Relaxed structures: F-43m CdSe(100) on Pm-3m BaSnO3(100)

2 cells of CdSe(100) on 2 of BaSnO3(100), with [001] along [011]; the film is strained by −4.6% and −4.6% in the plane and +6.3% along its normal. The learned potential PET-MAD placed the film on the substrate, for up to three pairs of terminations. DFT then relaxed up to 6 Å on each side of the interface, with the rest of the substrate held and the rest of the film rigid, and the same atoms of each slab alone.

The interface (10 Ba, 16 Cd, 30 O, 16 Se and 10 Sn atoms), relaxed in r2SCAN+rVV10:
82
Lattice="4.1233 4.1233 0 -4.1233 4.1233 0 0 0 57.6" pbc="T T F"
O 2.059 2.06 6.809
O 2.059 6.183 6.809
Ba -4.122 4.122 6.934
Ba 0.001 4.122 6.934
Sn -2.063 6.183 8.848
Sn 2.061 6.183 8.848
O 0 2.06 8.87
O -2.061 4.122 8.87
O 2.062 4.122 8.87
O 0 6.183 8.87
O -2.063 2.062 10.919
O 2.061 2.062 10.919
Ba -0.003 4.12 10.948
Ba 4.121 4.12 10.948
Sn -2.062 2.062 12.982
O 0 2.062 12.982
Sn 2.062 2.062 12.982
O -2.062 4.123 12.982
O 2.062 4.123 12.982
O 0 6.185 12.982
Ba 0 0 15.044
O -2.062 2.062 15.044
O 2.062 2.062 15.044
Ba 0 4.123 15.044
Sn -2.062 2.062 17.106
O 0 2.062 17.106
Sn 2.062 2.062 17.106
O -2.062 4.123 17.106
O 2.062 4.123 17.106
O 0 6.185 17.106
Ba 0 0 19.167
O -2.062 2.062 19.167
O 2.062 2.062 19.167
Ba 0 4.123 19.167
O 0.003 2.046 21.246
O -2.059 4.123 21.232
O 2.064 4.123 21.216
Sn -2.055 6.186 21.226
O 0.002 6.194 21.203
Sn 2.06 6.184 21.225
Ba 0.005 4.12 23.223
Ba -4.117 4.127 23.319
O -2.013 6.205 23.288
O 2.021 6.173 23.286
O 0.003 2.165 25.241
O -1.994 4.116 25.287
O 1.997 4.118 25.339
Sn 2.064 6.172 25.344
O 0.004 5.981 25.379
Sn -2.048 6.175 25.35
Cd -0.021 4.038 26.724
Se 1.841 2.223 28.011
Se -2.166 2.323 28.004
Cd 2.752 4.328 29.272
Cd -1.552 4.36 29.654
Se -3.702 4.288 31.142
Se 0.593 4.295 31.086
Cd 0.376 2.229 32.73
Cd 0.376 6.353 32.73
Se -1.686 2.229 34.354
Se -1.686 6.353 34.354
Cd -1.686 4.291 35.978
Cd 2.437 4.291 35.978
Se -3.747 4.291 37.602
Se 0.376 4.291 37.602
Cd 0.376 2.229 39.226
Cd 0.376 6.353 39.226
Se -1.686 2.229 40.85
Se -1.686 6.353 40.85
Cd -1.686 4.291 42.474
Cd 2.437 4.291 42.474
Se -3.747 4.291 44.098
Se 0.376 4.291 44.098
Cd 0.376 2.229 45.722
Cd 0.376 6.353 45.722
Se -1.7 2.233 47.338
Se -1.673 6.354 47.336
Cd -1.675 4.295 48.981
Cd 2.439 4.292 48.976
Se 0.379 0.548 50.628
Se 0.383 3.933 50.639
Cd 0.376 6.365 50.811

The strained slab of F-43m CdSe(100) alone (16 Cd and 16 Se atoms), relaxed in r2SCAN+rVV10:
32
Lattice="4.1233 4.1233 0 -4.1233 4.1233 0 0 0 38.4" pbc="T T F"
Cd 0.394 2.227 7.613
Se -2.036 2.233 7.801
Se -1.298 6.353 7.797
Cd -1.665 4.295 9.456
Cd 2.458 4.292 9.452
Se -3.728 4.306 11.093
Se 0.397 4.282 11.093
Cd 0.404 2.233 12.707
Cd 0.404 6.356 12.707
Se -1.657 2.233 14.331
Se -1.657 6.356 14.331
Cd -1.657 4.294 15.955
Cd 2.466 4.294 15.955
Se -3.719 4.294 17.579
Se 0.404 4.294 17.579
Cd 0.404 2.233 19.203
Cd 0.404 6.356 19.203
Se -1.657 2.233 20.827
Se -1.657 6.356 20.827
Cd -1.657 4.294 22.451
Cd 2.466 4.294 22.451
Se -3.719 4.294 24.075
Se 0.404 4.294 24.075
Cd 0.404 2.233 25.699
Cd 0.404 6.356 25.699
Se -1.671 2.236 27.315
Se -1.644 6.357 27.313
Cd -1.647 4.298 28.957
Cd 2.468 4.295 28.953
Se 0.407 0.551 30.605
Se 0.411 3.936 30.615
Cd 0.405 6.368 30.787

The interface (10 Ba, 16 Cd, 30 O, 16 Se and 10 Sn atoms), relaxed in r2SCAN+rVV10:
82
Lattice="4.1233 4.1233 0 -4.1233 4.1233 0 0 0 57.6" pbc="T T F"
O -0.001 2.059 6.577
Sn 2.06 2.06 6.595
O -2.059 4.122 6.577
O 2.064 4.122 6.577
O -0.001 6.182 6.577
Sn 2.06 6.184 6.595
Ba -0.002 4.12 8.568
O -2.062 6.184 8.621
O 2.062 6.184 8.621
Ba -0.002 8.243 8.568
O 0.001 2.061 10.677
O -2.059 4.122 10.678
O 2.064 4.122 10.678
Sn -2.061 6.183 10.683
O 0.001 6.184 10.677
Sn 2.062 6.183 10.683
Ba 0 0 12.738
O -2.062 2.062 12.738
O 2.062 2.062 12.738
Ba 0 4.123 12.738
Sn -2.062 2.062 14.799
O 0 2.062 14.799
Sn 2.062 2.062 14.799
O -2.062 4.123 14.799
O 2.062 4.123 14.799
O 0 6.185 14.799
Ba 0 0 16.861
O -2.062 2.062 16.861
O 2.062 2.062 16.861
Ba 0 4.123 16.861
Sn -2.062 2.062 18.923
O 0 2.062 18.923
Sn 2.062 2.062 18.923
O -2.062 4.123 18.923
O 2.062 4.123 18.923
O 0 6.185 18.923
Ba 0 0.001 20.971
O -2.063 2.063 20.992
O 2.062 2.062 20.967
Ba 0 4.124 20.971
O 0.018 2.064 23.029
Sn 2.061 2.064 23.038
O -2.062 4.144 23.046
O 2.062 4.106 23.045
O -0.019 6.187 23.033
Sn -2.062 2.063 23.058
Ba 0 0.005 25.02
O -2.059 2.061 25.043
Ba -0.003 4.126 25.02
O 2.059 2.062 25.149
Cd 2.061 2.081 27.368
Se -0.347 2.098 28.06
Se 0.346 6.221 28.059
Cd -0.001 0.034 29.717
Cd 0.001 4.158 29.718
Se -2.062 4.175 31.341
Se 2.062 4.154 31.342
Cd -2.062 2.103 32.962
Cd 2.062 2.103 32.962
Se 0 2.103 34.586
Se 0 6.226 34.586
Cd 0 0.042 36.21
Cd 0 4.165 36.21
Se -2.062 4.165 37.834
Se 2.062 4.165 37.834
Cd -2.062 2.103 39.458
Cd 2.062 2.103 39.458
Se 0 2.103 41.082
Se 0 6.226 41.082
Cd 0 0.042 42.706
Cd 0 4.165 42.706
Se -2.062 4.165 44.33
Se 2.062 4.165 44.33
Cd -2.062 2.103 45.954
Cd 2.062 2.103 45.954
Se -0.014 2.107 47.57
Se 0.013 6.228 47.568
Cd 0.002 0.042 49.208
Cd 0.01 4.168 49.213
Se 2.068 3.807 50.871
Se -2.059 4.545 50.86
Cd -2.061 2.116 51.043

The interface (10 Ba, 16 Cd, 30 O, 16 Se and 10 Sn atoms), relaxed in r2SCAN+rVV10:
82
Lattice="4.1233 4.1233 0 -4.1233 4.1233 0 0 0 60.48" pbc="T T F"
O 2.059 2.06 6.636
O 2.059 6.183 6.636
Ba -4.122 4.122 6.76
Ba 0.001 4.122 6.76
O 0 2.06 8.696
O -2.061 4.122 8.697
O 2.062 4.122 8.697
Sn -2.063 6.183 8.675
O 0 6.183 8.696
Sn 2.061 6.183 8.675
O -2.063 2.062 10.746
O 2.061 2.062 10.746
Ba -0.003 4.12 10.775
Ba 4.121 4.12 10.775
Sn -2.062 2.062 12.809
O 0 2.062 12.809
Sn 2.062 2.062 12.809
O -2.062 4.123 12.809
O 2.062 4.123 12.809
O 0 6.185 12.809
Ba 0 0 14.871
O -2.062 2.062 14.871
O 2.062 2.062 14.871
Ba 0 4.123 14.871
Sn -2.062 2.062 16.932
O 0 2.062 16.932
Sn 2.062 2.062 16.932
O -2.062 4.123 16.932
O 2.062 4.123 16.932
O 0 6.185 16.932
Ba 0 0 18.994
O -2.062 2.062 18.994
O 2.062 2.062 18.994
Ba 0 4.123 18.994
O -0.001 6.186 21.034
Sn 2.059 6.186 21.041
O 0.003 2.062 21.079
O -2.059 4.126 21.059
O 2.063 4.122 21.06
Sn -2.057 6.186 21.053
O -2.019 6.186 23.133
O 2.014 6.187 23.087
Ba 0.003 0.004 23.154
Ba 0.003 4.122 23.154
O -0.014 2.064 25.07
Sn 2.058 6.187 25.093
O -2.052 4.108 25.183
O 2.073 4.142 25.179
Sn -2.042 6.187 25.164
O 0.016 6.186 25.226
Se 1.265 2.067 27.792
Cd -1.61 4.548 29.25
Cd 2.512 3.703 29.258
Se -3.781 4.089 30.876
Se 0.339 4.168 30.876
Cd 0.101 2.067 32.464
Cd 0.122 6.191 32.526
Se -1.933 2.066 34.121
Se -1.933 6.189 34.121
Cd -1.933 4.127 35.745
Cd 2.191 4.127 35.745
Se -3.994 4.127 37.369
Se 0.129 4.127 37.369
Cd 0.129 2.066 38.993
Cd 0.129 6.189 38.993
Se -1.933 2.066 40.617
Se -1.933 6.189 40.617
Cd -1.933 4.127 42.241
Cd 2.191 4.127 42.241
Se -3.994 4.127 43.865
Se 0.129 4.127 43.865
Cd 0.129 2.066 45.489
Cd 0.129 6.189 45.489
Se -1.933 2.066 47.113
Se -1.933 6.189 47.113
Cd -1.927 4.144 48.735
Cd 2.202 4.108 48.736
Se -3.988 4.132 50.369
Se 0.136 4.133 50.363
Cd -0.311 2.076 51.943
Cd 0.588 6.19 51.945
Se -1.923 2.062 53.845

The strained slab of F-43m CdSe(100) alone (16 Cd and 16 Se atoms), relaxed in r2SCAN+rVV10:
32
Lattice="4.1233 4.1233 0 -4.1233 4.1233 0 0 0 40.32" pbc="T T F"
Se -2.046 6.177 6.934
Cd 2.246 3.672 8.822
Cd -1.884 4.579 8.836
Se -3.965 4.126 10.411
Se 0.169 4.134 10.403
Cd 0.122 2.072 12.036
Cd 0.156 6.19 12.04
Se -1.922 2.066 13.661
Se -1.922 6.189 13.661
Cd -1.922 4.127 15.285
Cd 2.201 4.127 15.285
Se -3.983 4.127 16.909
Se 0.14 4.127 16.909
Cd 0.14 2.066 18.533
Cd 0.14 6.189 18.533
Se -1.922 2.066 20.157
Se -1.922 6.189 20.157
Cd -1.922 4.127 21.781
Cd 2.201 4.127 21.781
Se -3.983 4.127 23.405
Se 0.14 4.127 23.405
Cd 0.14 2.066 25.029
Cd 0.14 6.189 25.029
Se -1.922 2.066 26.653
Se -1.922 6.189 26.653
Cd -1.916 4.144 28.276
Cd 2.213 4.108 28.276
Se -3.977 4.132 29.91
Se 0.147 4.133 29.903
Cd -0.3 2.076 31.483
Cd 0.599 6.19 31.485
Se -1.912 2.062 33.386
